Relaxed surfaces of Sr2ScO3Cl (C2/m)

Miller indices refer to the conventional cell with roughly a = 14.4 Å, b = 4.1 Å, c = 8.1 Å, beta = 106.9°. A slab's termination, or an adsorbate's site, needn't be the most stable one. Unless it was free, the lattice is the bulk crystal's, which may come from another functional.

A (100) slab (4 Cl, 12 O, 4 Sc and 8 Sr atoms), relaxed in r2SCAN+rVV10:
28
Lattice="4.0762 0 0 0 8.2337 0 0 0 27.2681" pbc="T T F"
Cl 0 2.127 7.417
O 0 5.957 8.029
Sr 2.038 4.356 8.283
Sr 2.038 8.211 8.526
O 0 0.016 9.99
Sc 0 6.182 9.961
O 2.038 2.049 10.132
O 2.038 6.145 10.208
O 0 4.096 10.292
Sc 0 2.021 10.388
Sr 2.038 4.106 11.718
Sr 2.038 0.258 12.25
O 0 1.842 12.417
Cl 0 6.302 12.717
Cl 2.038 4.072 14.551
O 2.038 0.299 14.852
Sr 0 1.882 15.018
Sr 0 6.269 15.55
Sc 2.038 0.12 16.88
O 2.038 6.278 16.976
O 0 0.092 17.136
O 0 4.229 17.06
O 2.038 2.125 17.278
Sc 2.038 4.193 17.307
Sr 0 2.164 18.742
Sr 0 6.019 18.985
O 2.038 4.418 19.239
Cl 2.038 0.014 19.851
